Relaxed structures from a DFT study of the (115)[1-10] symmetric tilt grain boundary in C11b MoSi2

They can include metastable forms and reference structures, such as a clean host or a free molecule. Learned potentials proposed many of the starting structures, and made any amorphous part.

One form of the boundary (38 Mo and 76 Si atoms), relaxed in r2SCAN:
114
Lattice="4.528 0 0 2.264 13.7574 0 0 0 24.9506" pbc="T T T"
Mo 5.618 12.858 0.055
Si 3.355 1.711 0.155
Si 3.344 4.327 0.309
Mo 3.33 6.899 0.646
Si 3.338 9.48 0.955
Si 3.351 12.099 1.115
Mo 1.092 0.955 1.222
Si 1.082 3.591 1.421
Si 1.068 6.176 1.666
Mo 5.598 8.766 2.04
Si 5.615 11.331 2.236
Si 3.358 0.229 2.31
Mo 3.349 2.84 2.45
Si 3.337 5.452 2.765
Si 3.324 8.023 3.073
Mo 3.352 10.611 3.365
Si 3.36 13.206 3.4
Si 1.097 2.075 3.481
Mo 1.068 4.697 3.776
Si 5.569 7.255 4.168
Si 5.616 9.885 4.474
Si 3.369 1.324 4.582
Mo 5.63 12.455 4.585
Si 3.361 3.934 4.776
Mo 3.291 6.533 5.166
Mo 1.112 0.636 5.55
Si 3.346 9.026 5.558
Si 3.372 11.864 5.63
Si 1.059 3.127 5.726
Si 5.376 5.938 6.395
Mo 5.637 8.488 6.832
Mo 3.389 2.443 6.875
Si 5.651 11.071 6.867
Si 5.654 13.681 6.877
Si 2.75 4.818 6.955
Si 1.127 3.085 8.053
Si 3.41 11.826 8.119
Mo 1.152 0.602 8.198
Si 3.41 8.969 8.186
Mo 3.515 6.5 8.581
Si 3.507 3.93 9
Si 3.424 1.296 9.165
Mo 5.682 12.42 9.158
Si 5.685 9.836 9.258
Si 1.231 7.151 9.509
Mo 1.203 4.62 10.033
Si 1.183 2.029 10.278
Si 3.426 13.162 10.346
Mo 3.43 10.569 10.376
Si 3.455 7.97 10.658
Si 3.467 5.42 10.986
Mo 3.449 2.783 11.306
Si 3.435 0.182 11.437
Si 5.696 11.279 11.503
Mo 5.716 8.713 11.705
Si 1.2 6.137 12.068
Si 1.189 3.548 12.327
Mo 1.174 0.9 12.53
Si 3.437 12.047 12.631
Si 3.448 9.43 12.784
Mo 3.462 6.858 13.122
Si 3.454 4.278 13.43
Si 3.441 1.659 13.59
Mo 5.7 12.802 13.698
Si 5.71 10.166 13.896
Si 5.724 7.582 14.141
Mo 1.194 4.991 14.515
Si 1.177 2.426 14.712
Si 3.434 13.528 14.786
Mo 3.443 10.918 14.926
Si 3.455 8.306 15.24
Si 3.468 5.735 15.548
Mo 3.44 3.147 15.84
Si 3.432 0.551 15.875
Si 5.695 11.682 15.957
Mo 5.724 9.061 16.251
Si 1.223 6.503 16.644
Si 1.176 3.873 16.949
Mo 1.162 1.302 17.06
Si 3.423 12.433 17.058
Si 3.431 9.823 17.251
Mo 3.501 7.224 17.641
Si 3.446 4.732 18.034
Mo 5.68 13.121 18.025
Si 3.42 1.893 18.105
Si 5.733 10.63 18.201
Si 1.416 7.82 18.87
Si 1.141 2.686 19.342
Mo 1.155 5.269 19.308
Si 1.138 0.077 19.352
Si 4.042 8.939 19.431
Mo 3.403 11.314 19.35
Si 5.665 10.672 20.529
Si 3.382 1.931 20.595
Si 3.382 4.789 20.662
Mo 5.64 13.156 20.673
Mo 3.277 7.258 21.056
Si 3.285 9.828 21.476
Mo 1.11 1.337 21.634
Si 3.368 12.462 21.641
Si 1.107 3.921 21.733
Si 5.561 6.606 21.985
Mo 5.589 9.137 22.509
Si 3.366 0.595 22.822
Si 5.609 11.728 22.754
Mo 3.362 3.189 22.851
Si 3.337 5.787 23.133
Si 3.325 8.337 23.461
Mo 3.343 10.974 23.781
Si 3.357 13.576 23.912
Si 1.096 2.479 23.979
Mo 1.076 5.045 24.181
Si 5.592 7.621 24.543
Si 5.603 10.21 24.802

One form of the boundary (38 Mo and 76 Si atoms), relaxed in r2SCAN:
114
Lattice="4.528 0 0 2.264 13.7574 0 0 0 24.9252" pbc="T T T"
Mo 4.728 11.748 0.128
Si 2.469 0.583 0.447
Si 2.434 3.178 0.674
Mo 2.406 5.801 0.867
Si 2.415 8.378 1.015
Si 2.457 11.027 1.187
Mo 2.478 13.609 1.46
Si 4.709 2.431 1.789
Si 4.667 5.021 1.931
Mo 4.662 7.646 2.121
Si 4.716 10.279 2.254
Si 4.758 12.906 2.546
Mo 2.468 1.693 2.909
Si 2.39 4.278 3.065
Si 2.38 6.913 3.188
Mo 2.419 9.497 3.329
Si 2.518 12.142 3.575
Si 0.247 0.948 3.947
Mo 4.66 3.594 4.042
Si 4.604 6.087 4.238
Si 4.664 8.848 4.302
Mo 4.791 11.376 4.547
Si 2.632 0.157 5.108
Si 2.294 2.888 5.385
Mo 2.28 5.536 5.456
Si 2.261 8.063 5.488
Si 2.663 10.584 5.584
Mo 2.724 13.039 5.972
Si 4.476 9.047 6.616
Si 4.477 6.109 6.701
Mo 4.399 3.627 6.866
Si 4.194 1.199 7.029
Si 5.532 11.551 6.987
Mo 2.18 9.334 7.695
Si 2.179 6.856 7.751
Si 2.136 4.262 7.854
Mo 2.001 1.674 8.043
Si 4.215 12.863 8.388
Si 4.352 10.187 8.745
Mo 4.432 7.597 8.83
Si 4.392 5.003 9.003
Si 4.298 2.43 9.143
Mo 6.538 13.554 9.339
Si 2.092 10.968 9.694
Si 2.149 8.307 9.968
Mo 2.128 5.744 10.083
Si 2.069 3.136 10.235
Si 2.038 0.537 10.439
Mo 4.346 11.702 10.765
Si 4.391 9.093 11.029
Si 4.39 6.471 11.145
Mo 4.353 3.87 11.328
Si 4.318 1.256 11.533
Si 2.069 12.438 11.784
Mo 2.107 9.84 12.07
Si 2.123 7.235 12.263
Si 2.099 4.605 12.385
Mo 2.064 2.01 12.591
Si 4.323 13.174 12.91
Si 4.358 10.579 13.137
Mo 4.386 7.956 13.329
Si 4.377 5.379 13.478
Si 4.335 2.731 13.65
Mo 4.314 0.148 13.923
Si 2.083 11.326 14.252
Si 2.125 8.737 14.394
Mo 2.13 6.111 14.583
Si 2.076 3.478 14.717
Si 2.034 0.851 15.008
Mo 4.324 12.064 15.372
Si 4.402 9.48 15.528
Si 4.412 6.844 15.651
Mo 4.373 4.261 15.792
Si 4.274 1.616 16.037
Si 6.545 12.809 16.409
Mo 2.132 10.163 16.505
Si 2.188 7.67 16.701
Si 2.128 4.909 16.764
Mo 2.001 2.381 17.01
Si 4.16 13.6 17.571
Si 4.498 10.869 17.848
Mo 4.512 8.221 17.919
Si 4.129 3.173 18.047
Si 4.531 5.695 17.95
Mo 4.068 0.719 18.435
Si 2.316 4.711 19.078
Si 2.315 7.649 19.163
Mo 2.393 10.13 19.329
Si 1.26 2.207 19.45
Si 2.598 12.558 19.492
Mo 4.612 4.423 20.157
Si 4.613 6.901 20.213
Si 4.656 9.495 20.317
Mo 4.791 12.083 20.506
Si 2.577 0.894 20.851
Si 2.44 3.57 21.208
Mo 2.36 6.16 21.292
Si 2.4 8.755 21.465
Si 2.494 11.327 21.606
Mo 0.254 0.203 21.801
Si 4.7 2.789 22.157
Si 4.643 5.45 22.431
Mo 4.664 8.014 22.546
Si 4.723 10.621 22.698
Si 4.754 13.221 22.901
Mo 2.446 2.055 23.227
Si 2.401 4.664 23.491
Si 2.402 7.286 23.607
Mo 2.439 9.887 23.791
Si 2.474 12.502 23.995
Si 4.723 1.319 24.247
Mo 4.685 3.918 24.532
Si 4.669 6.522 24.726
Si 4.693 9.153 24.848

One form of the boundary (38 Mo and 76 Si atoms), relaxed in r2SCAN:
114
Lattice="4.528 0 0 2.264 13.7574 0 0 0 25.1731" pbc="T T T"
Si 5.084 6.269 0.029
Mo 5.08 8.863 0.232
Si 5.1 11.472 0.459
Si 2.861 0.322 0.662
Mo 2.848 2.931 0.893
Si 2.831 5.511 1.142
Si 2.812 8.127 1.306
Mo 2.829 10.723 1.484
Si 2.864 13.347 1.76
Si 0.606 2.196 1.98
Mo 5.098 4.783 2.22
Si 5.067 7.364 2.389
Si 5.067 10.025 2.581
Mo 5.126 12.594 2.814
Si 2.904 1.425 3.055
Si 2.846 4.023 3.291
Mo 2.798 6.626 3.517
Si 2.752 9.266 3.626
Si 2.844 11.834 3.808
Mo 0.653 0.656 4.051
Si 0.565 3.198 4.425
Si 5.057 5.933 4.536
Mo 5.011 8.524 4.651
Si 5.084 11.142 5.059
Si 3.057 0.004 5.246
Mo 2.869 2.518 5.402
Si 2.548 7.914 5.747
Si 2.3 4.906 5.754
Mo 2.782 10.387 5.912
Si 3.238 12.861 6.062
Mo 3.988 6.417 7.02
Si 4.363 8.89 7.027
Si 4.12 3.74 7.192
Si 3.535 1.139 7.473
Mo 6.095 12.388 7.723
Si 1.729 7.015 8.113
Si 1.721 9.872 8.062
Mo 1.759 4.506 8.264
Si 1.612 1.949 8.545
Si 3.858 13.104 8.662
Mo 3.967 10.45 9
Si 3.959 7.839 9.232
Si 4.017 5.245 9.343
Mo 3.956 2.648 9.601
Si 3.925 0.063 9.842
Si 6.186 11.244 10.069
Mo 1.703 8.589 10.256
Si 1.724 5.994 10.468
Si 1.705 3.387 10.644
Mo 1.667 0.798 10.901
Si 3.937 11.975 11.125
Si 3.959 9.358 11.321
Mo 3.978 6.743 11.554
Si 3.972 4.153 11.742
Si 3.944 1.532 11.956
Mo 6.196 12.693 12.197
Si 1.686 10.101 12.432
Si 1.708 7.488 12.615
Mo 1.712 4.894 12.819
Si 1.692 2.285 13.045
Si 3.931 13.435 13.249
Mo 3.944 10.827 13.48
Si 3.961 8.246 13.729
Si 3.98 5.631 13.892
Mo 3.963 3.034 14.07
Si 3.928 0.41 14.346
Si 6.186 11.561 14.567
Mo 1.694 8.975 14.807
Si 1.725 6.394 14.976
Si 1.725 3.732 15.168
Mo 1.666 1.163 15.401
Si 3.888 12.333 15.642
Si 3.946 9.734 15.877
Mo 3.994 7.131 16.104
Si 4.04 4.491 16.212
Si 3.948 1.923 16.394
Mo 6.139 13.102 16.637
Si 6.227 10.559 17.012
Si 1.735 7.824 17.123
Mo 1.781 5.233 17.238
Si 1.708 2.615 17.646
Si 3.735 13.753 17.833
Mo 3.923 11.24 17.988
Si 4.244 5.843 18.334
Si 4.492 8.852 18.341
Mo 4.01 3.37 18.498
Si 3.554 0.897 18.649
Si 2.429 4.867 19.613
Mo 2.804 7.34 19.607
Si 2.672 10.017 19.778
Si 3.257 12.618 20.06
Mo 0.697 1.369 20.31
Si 5.071 3.885 20.649
Si 5.063 6.742 20.7
Mo 5.033 9.251 20.851
Si 5.18 11.809 21.131
Si 2.934 0.653 21.248
Mo 2.825 3.308 21.587
Si 2.833 5.918 21.818
Si 2.775 8.512 21.929
Mo 2.836 11.109 22.187
Si 2.867 13.694 22.428
Si 0.606 2.513 22.656
Mo 5.089 5.168 22.842
Si 5.068 7.764 23.055
Si 5.087 10.371 23.23
Mo 5.125 12.96 23.487
Si 2.855 1.783 23.711
Si 2.833 4.399 23.908
Mo 2.814 7.014 24.141
Si 2.82 9.605 24.329
Si 2.848 12.225 24.543
Mo 0.596 1.065 24.784
Si 5.106 3.657 25.019

One form of the boundary (74 Mo and 148 Si atoms), relaxed in r2SCAN:
222
Lattice="9.056 0 0 -2.264 13.7574 0 0 0 24.5533" pbc="T T T"
Mo 1.133 12.772 0.002
Si 3.399 1.635 0.132
Si 7.921 1.626 0.117
Si 3.394 4.265 0.297
Si 7.925 4.268 0.305
Mo -1.124 6.83 0.602
Mo 3.389 6.828 0.601
Si -1.133 9.406 0.91
Si 3.398 9.39 0.895
Si -1.132 11.997 1.033
Si 3.396 12.005 1.031
Mo 1.131 0.868 1.209
Mo 5.661 0.873 1.163
Si 5.659 3.531 1.379
Si 1.133 3.559 1.407
Si 5.659 6.116 1.648
Si 1.134 6.103 1.698
Mo 1.147 8.672 1.991
Mo 5.646 8.675 1.976
Si 5.662 11.239 2.149
Si 7.933 0.137 2.247
Si 1.131 11.242 2.156
Si 3.385 0.145 2.263
Mo 7.939 2.749 2.405
Mo 3.381 2.753 2.41
Si 3.398 5.388 2.783
Si 7.923 5.382 2.781
Si -1.13 7.911 3.039
Si 3.394 7.927 3.061
Mo -1.133 10.499 3.207
Mo 3.398 10.541 3.3
Si -1.134 13.045 3.325
Si 3.399 13.118 3.285
Si 5.661 2.013 3.395
Si 1.13 2.089 3.378
Mo 5.661 4.607 3.665
Mo 1.132 4.61 3.8
Si 5.658 7.127 4.207
Si 1.134 7.159 4.249
Si 1.083 9.842 4.403
Si 5.709 9.836 4.4
Si 3.454 1.269 4.487
Si 7.868 1.263 4.482
Mo 1.117 12.415 4.472
Mo 5.675 12.412 4.468
Si 3.423 3.943 4.804
Si 7.9 3.937 4.801
Mo 3.384 6.466 5.23
Mo 7.935 6.461 5.228
Mo 5.66 0.559 5.417
Si -1.132 8.951 5.412
Si 3.396 8.97 5.461
Si 3.397 11.802 5.516
Si 5.66 3.067 5.575
Si 1.131 1.985 5.676
Si -1.133 12.732 5.733
Mo 3.441 2.359 6.698
Mo 7.877 2.356 6.698
Si 0.99 11.085 6.718
Si 5.806 11.082 6.717
Si 1.191 13.679 6.721
Si 5.6 13.675 6.722
Mo 1.121 8.506 6.756
Mo 5.671 8.497 6.755
Si 1.127 5.919 6.976
Si 5.665 5.908 7.032
Si 1.131 3.232 7.638
Mo 1.131 0.601 7.805
Si 5.66 3.166 7.813
Si 3.396 11.877 7.936
Mo 5.66 0.655 8.017
Si -1.133 9.098 7.989
Si 3.398 9.078 7.992
Si -1.132 11.806 7.967
Mo 3.406 6.59 8.305
Mo 7.914 6.596 8.305
Si 3.389 4.027 8.581
Si 7.93 4.033 8.575
Si 3.399 1.357 8.95
Si 7.921 1.355 8.953
Mo 1.127 12.48 8.99
Mo 5.665 12.479 8.994
Si 1.142 9.901 9.097
Si 5.65 9.897 9.102
Si 1.131 7.285 9.294
Si 5.661 7.276 9.318
Mo 1.131 4.747 9.638
Mo 5.66 4.741 9.694
Si 1.131 2.151 9.928
Si 5.661 2.122 10.03
Si -1.135 13.249 10.086
Mo -1.135 10.63 10.197
Mo 3.399 10.631 10.18
Si 3.401 13.225 10.157
Si -1.13 8.036 10.429
Si 3.393 8.027 10.433
Si 3.398 5.484 10.684
Si 7.922 5.487 10.684
Mo 3.378 2.874 11.023
Mo 7.941 2.876 11.022
Si 3.386 0.261 11.186
Si 7.933 0.26 11.199
Si 1.131 11.354 11.303
Si 5.662 11.352 11.314
Mo 1.132 8.792 11.482
Mo 5.66 8.793 11.503
Si 1.131 6.209 11.814
Si 5.66 6.208 11.83
Si 1.131 3.632 12.041
Si 5.661 3.635 12.055
Mo 1.134 0.992 12.243
Mo 5.659 0.985 12.278
Si -1.129 12.131 12.393
Si 3.393 12.123 12.409
Si -1.133 9.489 12.581
Si 3.398 9.492 12.574
Mo -1.14 6.927 12.879
Mo 3.403 6.93 12.878
Si 3.394 4.367 13.172
Si 7.925 4.351 13.186
Si 3.396 1.752 13.308
Si 7.924 1.761 13.31
Mo 1.131 12.885 13.44
Mo 5.661 12.89 13.485
Si 1.133 10.227 13.655
Si 5.659 10.198 13.683
Si 1.133 7.642 13.925
Si 5.658 7.655 13.974
Mo 1.146 5.082 14.253
Mo 5.645 5.085 14.268
Si 1.13 2.518 14.426
Si 5.661 2.515 14.433
Si -1.141 13.62 14.523
Si 3.407 13.613 14.54
Mo -1.147 11.009 14.682
Mo 3.411 11.004 14.686
Si -1.131 8.376 15.058
Si 3.394 8.37 15.06
Si 3.398 5.83 15.338
Si 7.922 5.847 15.316
Mo 7.925 3.258 15.483
Si 3.393 0.639 15.562
Si 7.926 0.712 15.602
Mo 3.394 3.217 15.577
Si 1.131 11.745 15.671
Si 5.662 11.668 15.654
Mo 1.131 9.15 15.942
Mo 5.66 9.147 16.076
Si 1.134 6.63 16.484
Si 5.658 6.599 16.525
Mo 1.117 1.345 16.744
Mo 5.675 1.343 16.748
Si 1.083 3.922 16.677
Si 5.709 3.916 16.679
Si -1.076 12.494 16.759
Si 3.338 12.488 16.763
Si -1.108 9.82 17.078
Si 3.369 9.814 17.081
Mo -1.143 7.296 17.505
Mo 3.408 7.292 17.507
Si 3.396 4.787 17.737
Si 7.924 4.806 17.689
Mo 1.132 13.198 17.694
Si 3.395 1.956 17.792
Si 1.132 10.69 17.851
Si 7.925 1.026 18.01
Si 5.661 11.773 17.952
Si 1.192 0.082 18.998
Si 5.601 0.079 18.998
Si 0.986 2.676 18.994
Si 5.802 2.672 18.995
Mo 1.121 5.26 19.031
Mo 5.671 5.252 19.032
Mo -1.085 11.401 18.975
Mo 3.351 11.398 18.975
Si 1.127 7.849 19.309
Si 5.665 7.838 19.253
Si 5.661 10.525 19.914
Si 1.132 10.591 20.09
Mo 5.661 13.157 20.082
Si 3.396 1.88 20.213
Si 7.924 1.951 20.243
Si 3.394 4.679 20.268
Si 7.925 4.659 20.265
Mo 1.132 13.102 20.294
Mo -1.122 7.161 20.582
Mo 3.386 7.167 20.582
Si -1.138 9.724 20.852
Si 3.403 9.73 20.857
Si -1.129 12.402 21.229
Si 3.393 12.401 21.226
Mo 1.127 1.278 21.271
Mo 5.665 1.277 21.267
Si 1.142 3.86 21.379
Si 5.65 3.857 21.373
Si 1.131 6.481 21.595
Si 5.661 6.472 21.57
Mo 5.661 9.011 21.915
Mo 1.132 9.016 21.97
Si 5.661 11.607 22.204
Si 1.131 11.635 22.306
Si 3.391 0.533 22.434
Si 7.927 0.508 22.363
Mo 3.393 3.126 22.456
Mo 7.927 3.127 22.473
Si 3.399 5.73 22.709
Si 7.922 5.721 22.706
Si -1.13 8.271 22.961
Si 3.394 8.274 22.961
Mo -1.149 10.882 23.298
Mo 3.414 10.884 23.3
Si -1.141 13.497 23.476
Si 3.406 13.496 23.463
Si 1.13 2.405 23.591
Si 5.661 2.404 23.58
Mo 1.132 4.964 23.779
Mo 5.66 4.965 23.759
Si 1.132 7.549 24.106
Si 5.661 7.548 24.091
Si 1.131 10.122 24.332
Si 5.661 10.125 24.318
Mo 5.658 12.765 24.52

The cleaved cell (38 Mo and 76 Si atoms), relaxed in r2SCAN:
114
Lattice="4.528 0 0 2.264 13.7574 0 0 0 37.9506" pbc="T T F"
Si 1.213 6.204 6.345
Mo 1.21 0.441 6.832
Si 3.459 11.634 6.892
Si 3.141 9.063 7.036
Mo 3.484 6.44 7.358
Si 3.477 1.326 7.59
Si 3.481 3.797 7.579
Mo 5.74 12.474 7.967
Si 5.715 9.932 8.113
Si 1.208 7.242 8.428
Mo 1.218 4.622 8.617
Si 1.214 2.051 8.724
Si 3.475 13.164 9.024
Mo 3.486 10.546 9.255
Si 3.482 7.976 9.408
Si 3.483 5.346 9.661
Mo 3.479 2.776 9.93
Si 3.477 0.196 10.043
Si 5.741 11.326 10.237
Mo 5.743 8.689 10.516
Si 1.221 6.086 10.759
Si 1.216 3.498 10.949
Mo 1.211 0.92 11.179
Si 3.476 12.058 11.343
Si 3.484 9.426 11.565
Mo 3.485 6.827 11.837
Si 3.483 4.253 12.087
Si 3.474 1.657 12.229
Mo 5.738 12.826 12.407
Si 5.744 10.18 12.632
Si 5.751 7.564 12.867
Mo 1.223 4.979 13.198
Si 1.209 2.426 13.368
Si 3.468 13.558 13.452
Mo 3.476 10.93 13.66
Si 3.486 8.304 13.961
Si 3.498 5.725 14.238
Mo 3.47 3.155 14.531
Si 3.463 0.569 14.553
Si 5.727 11.708 14.651
Mo 5.755 9.053 14.984
Si 1.253 6.497 15.335
Si 1.206 3.875 15.618
Mo 1.191 1.317 15.745
Si 3.451 12.456 15.748
Si 3.463 9.831 15.963
Mo 3.539 7.211 16.374
Si 3.477 4.715 16.731
Mo 5.707 13.146 16.724
Si 3.447 1.913 16.793
Si 5.765 10.66 16.89
Si 1.451 7.82 17.55
Si 1.162 0.1 18.041
Si 1.167 2.702 18.031
Mo 1.188 5.284 17.997
Mo 3.43 11.336 18.042
Si 4.131 8.974 18.156
Si 5.696 10.711 19.212
Si 3.4 1.954 19.288
Si 3.407 4.777 19.347
Mo 5.66 13.186 19.354
Mo 3.275 7.249 19.689
Si 3.285 9.85 20.161
Mo 1.127 1.355 20.326
Si 3.385 12.492 20.332
Si 1.123 3.93 20.441
Si 5.565 6.608 20.664
Mo 5.596 9.137 21.15
Si 5.619 11.754 21.437
Si 3.378 0.618 21.525
Mo 3.375 3.201 21.54
Si 3.344 5.786 21.82
Si 3.332 8.338 22.118
Mo 3.353 10.992 22.433
Si 3.365 13.607 22.623
Si 1.106 2.486 22.698
Mo 1.086 5.036 22.857
Si 5.604 7.612 23.198
Si 5.613 10.215 23.443
Mo 5.624 12.889 23.677
Si 3.361 1.724 23.847
Si 3.354 4.321 23.985
Mo 3.346 6.875 24.245
Si 3.351 9.483 24.533
Si 3.356 12.123 24.737
Mo 1.095 0.987 24.901
Si 1.089 3.562 25.11
Si 1.086 6.15 25.306
Mo 5.615 8.749 25.561
Si 5.622 11.343 25.794
Si 3.356 0.24 25.996
Mo 3.354 2.826 26.174
Si 3.354 5.417 26.442
Si 3.356 8.008 26.64
Mo 3.349 10.619 26.868
Si 3.348 13.235 27.075
Si 1.087 2.104 27.307
Mo 1.09 4.659 27.455
Si 5.624 7.267 27.702
Si 5.623 9.883 27.946
Mo 5.616 12.485 28.094
Si 3.332 1.309 28.355
Si 3.359 3.96 28.62
Mo 3.363 6.558 28.73
Si 3.345 9.123 29.074
Si 3.324 11.833 29.194
Mo 1.062 0.589 29.408
Si 1.103 3.416 29.73
Si 1.106 5.869 29.839
Mo 5.61 8.408 29.944
Si 5.259 10.953 30.307
Si 5.519 13.428 30.463
Mo 3.384 2.287 30.618
Si 1.121 2.043 31.606

The cleaved cell (38 Mo and 76 Si atoms), relaxed in r2SCAN:
114
Lattice="4.528 0 0 2.264 13.7574 0 0 0 37.9506" pbc="T T F"
Mo 1.197 0.598 6.561
Si 3.461 11.949 6.661
Mo 3.465 6.407 7.245
Si 3.461 1.313 7.42
Si 3.464 3.922 7.369
Mo 5.724 12.44 7.725
Si 1.201 7.264 8.005
Si 5.725 9.765 7.951
Mo 1.201 4.664 8.434
Si 1.198 2.141 8.475
Si 3.46 13.254 8.751
Mo 3.461 10.585 8.935
Si 3.464 7.993 9.127
Si 3.465 5.374 9.473
Mo 3.462 2.787 9.687
Si 3.459 0.206 9.782
Si 5.724 11.316 9.984
Mo 5.727 8.714 10.285
Si 1.202 6.131 10.502
Si 1.2 3.531 10.707
Mo 1.194 0.932 10.924
Si 3.458 12.06 11.064
Si 3.463 9.442 11.286
Mo 3.469 6.844 11.608
Si 3.466 4.268 11.849
Si 3.457 1.671 11.98
Mo 5.719 12.844 12.139
Si 5.726 10.187 12.373
Si 5.734 7.582 12.623
Mo 1.207 4.993 12.964
Si 1.192 2.44 13.118
Si 3.451 13.568 13.19
Mo 3.459 10.947 13.397
Si 3.469 8.327 13.708
Si 3.48 5.745 13.993
Si 3.446 0.583 14.296
Mo 3.453 3.172 14.288
Si 5.71 11.722 14.39
Mo 5.738 9.073 14.74
Si 1.234 6.516 15.083
Si 1.188 3.893 15.372
Mo 1.173 1.333 15.496
Si 3.435 12.472 15.49
Si 3.446 9.851 15.707
Mo 3.523 7.231 16.128
Si 3.43 1.927 16.54
Si 3.46 4.735 16.479
Mo 5.69 13.163 16.466
Si 5.747 10.679 16.635
Si 1.427 7.843 17.282
Si 1.145 0.116 17.786
Si 1.149 2.72 17.778
Mo 1.168 5.302 17.756
Mo 3.412 11.353 17.79
Si 4.108 8.991 17.903
Si 3.384 1.97 19.033
Si 5.679 10.724 18.956
Si 3.39 4.797 19.093
Mo 5.642 13.202 19.103
Mo 3.262 7.269 19.45
Si 3.269 9.868 19.909
Mo 1.11 1.373 20.076
Si 3.368 12.507 20.077
Si 1.107 3.947 20.186
Si 5.55 6.624 20.411
Mo 5.581 9.155 20.903
Si 5.602 11.771 21.182
Si 3.363 0.634 21.266
Mo 3.359 3.22 21.294
Si 3.329 5.803 21.566
Si 3.316 8.356 21.867
Mo 3.337 11.008 22.184
Si 1.09 2.503 22.44
Si 3.35 13.623 22.364
Mo 1.07 5.056 22.618
Si 5.587 7.637 22.952
Si 5.596 10.233 23.192
Mo 5.609 12.905 23.423
Si 3.347 1.738 23.582
Si 3.338 4.34 23.725
Mo 3.328 6.895 24.006
Si 3.334 9.506 24.284
Si 3.341 12.147 24.479
Mo 1.081 1.005 24.644
Si 1.074 3.586 24.857
Si 1.07 6.178 25.055
Mo 5.598 8.764 25.32
Si 5.605 11.367 25.546
Si 3.342 0.257 25.737
Mo 3.337 2.844 25.918
Si 3.34 5.443 26.171
Si 3.336 8.03 26.384
Mo 3.335 10.646 26.607
Si 3.338 13.244 26.827
Si 1.079 2.095 27.014
Mo 1.072 4.681 27.211
Si 5.597 7.299 27.495
Si 5.604 9.926 27.712
Mo 5.608 12.508 27.833
Si 3.326 1.317 28.109
Si 3.354 3.914 28.253
Mo 3.337 6.518 28.545
Si 3.325 9.162 28.703
Si 3.304 11.855 28.965
Mo 1.063 0.627 29.155
Si 1.05 3.272 29.371
Si 1.015 5.921 29.679
Mo 5.602 8.444 29.763
Si 5.216 11.015 30.104
Si 5.548 13.435 30.226
Mo 3.352 2.387 30.396
Si 2.957 4.818 30.509
Si 3.32 8.106 30.813
Si 1.078 2.048 31.389
